Relaxed structures: GaSb/In0.375Al0.625As0.8125Sb0.1875 on GaSb(001)

Each layer is strained to the substrate's lattice, and an alloy is one quasirandom cell.

Bulk In0.375Al0.625As0.8125Sb0.1875, strained in its (001) plane (10 Al, 13 As, 6 In and 3 Sb atoms), relaxed in r2SCAN+rVV10:
32
Lattice="8.6394 0 0 0 8.6394 0 0 0 11.3692" pbc="T T T"
In 8.637 0.057 0.639
Al 4.321 0.148 0.749
Al 0.018 4.259 0.668
Al 4.307 4.186 0.756
As 2.136 4.181 1.999
As 6.507 4.189 2.004
As 2.238 0.138 2.106
As 6.401 0.139 2.111
In 2.119 6.439 3.388
In 6.524 6.457 3.423
Al 2.168 2.209 3.498
Al 6.473 2.199 3.515
As 0.015 2.181 4.768
As 4.304 2.295 4.885
As 0.02 6.467 4.94
Sb 4.304 6.38 5.067
In 0.088 0.061 6.335
In 0.011 4.261 6.409
In 4.222 0.145 6.451
Al 4.308 4.187 6.521
As 2.233 4.271 7.912
As 6.406 4.261 7.894
As 2.114 0.032 8.028
Sb 6.516 0.017 8.005
Al 2.095 6.436 9.232
Al 2.162 2.189 9.306
Al 6.553 6.323 9.295
Al 6.469 2.278 9.374
As 0.012 2.291 10.572
As 0.019 6.347 10.643
As 4.304 2.179 10.67
Sb 4.31 6.472 10.746

A superlattice of the two layers (15 Al, 20 As, 24 Ga, 9 In and 28 Sb atoms), relaxed in r2SCAN:
96
Lattice="8.6394 0 0 0 8.6394 0 0 0 35.4056" pbc="T T T"
Ga 8.636 0.034 0.705
Ga 8.638 4.283 0.701
Ga 4.324 0.144 0.77
Ga 4.321 4.154 0.803
Sb 2.145 0.042 2.266
Sb 6.495 0.041 2.273
Sb 2.137 4.275 2.278
Sb 6.503 4.275 2.28
Ga 2.127 2.155 3.843
Ga 6.513 2.156 3.846
Ga 2.162 6.481 3.757
Ga 6.478 6.479 3.76
Sb 4.319 2.161 5.331
Sb 0.001 6.479 5.304
Sb 4.319 6.48 5.305
Sb 0.001 2.158 5.391
Ga 0.001 4.338 6.874
Ga 4.32 4.325 6.855
Ga 0 8.62 6.872
Ga 4.32 8.636 6.853
Sb 2.164 4.326 8.396
Sb 6.476 4.326 8.396
Sb 2.162 8.635 8.391
Sb 6.478 8.635 8.391
Ga 2.158 2.158 9.925
Ga 6.483 2.158 9.925
Ga 2.161 6.484 9.923
Ga 6.48 6.484 9.924
Sb 4.319 6.492 11.44
Sb 0.001 2.162 11.471
Sb 4.32 2.153 11.456
Sb 0.001 6.483 11.453
Ga 0.001 4.334 12.998
Ga 4.32 4.335 12.953
Ga 0.002 8.631 13
Ga 4.319 8.63 12.994
Sb 2.184 4.346 14.503
Sb 6.457 4.346 14.499
Sb 2.164 8.623 14.532
Sb 6.476 8.621 14.524
Ga 2.192 2.177 16.002
Ga 6.449 2.174 15.993
Ga 2.181 6.472 16.095
Ga 6.46 6.474 16.088
Sb 8.635 2.247 17.446
Sb 4.326 2.157 17.563
Sb 8.637 6.41 17.6
Sb 4.325 6.499 17.672
Al 4.331 4.281 19.149
Al 8.63 4.253 19.144
In 0 0.082 19.169
Al 4.323 0.058 19.2
As 2.155 4.192 20.422
As 6.486 4.204 20.474
As 2.261 0.133 20.59
As 6.382 0.136 20.598
In 2.12 6.43 21.865
In 6.526 6.46 21.917
Al 2.196 2.222 21.951
Al 6.446 2.205 21.982
As 0.018 2.191 23.208
As 4.301 2.306 23.373
As 0.026 6.468 23.422
Sb 4.3 6.376 23.553
In 0.087 0.077 24.803
In 4.221 0.149 24.928
In 0.012 4.255 24.88
Al 4.307 4.188 25.008
As 2.231 4.268 26.389
As 6.407 4.258 26.372
As 2.112 0.035 26.504
Sb 6.516 0.02 26.487
Al 2.095 6.434 27.708
Al 2.163 2.191 27.785
Al 6.552 6.318 27.776
Al 6.468 2.283 27.861
As 0.016 2.299 29.048
As 0.021 6.333 29.115
As 4.299 2.184 29.161
Sb 4.306 6.463 29.232
In 8.635 0.051 30.454
Al 0.027 4.256 30.53
Al 4.319 0.145 30.6
Al 4.296 4.182 30.633
As 2.216 0.132 31.934
As 6.419 0.131 31.932
As 2.127 4.18 31.907
As 6.514 4.179 31.86
In 2.095 6.469 33.271
In 6.544 6.456 33.255
Al 2.139 2.163 33.369
Al 6.5 2.173 33.352
As 4.323 2.167 34.691
As 8.635 2.154 34.709
As 8.634 6.482 34.844
Sb 4.324 6.461 34.897
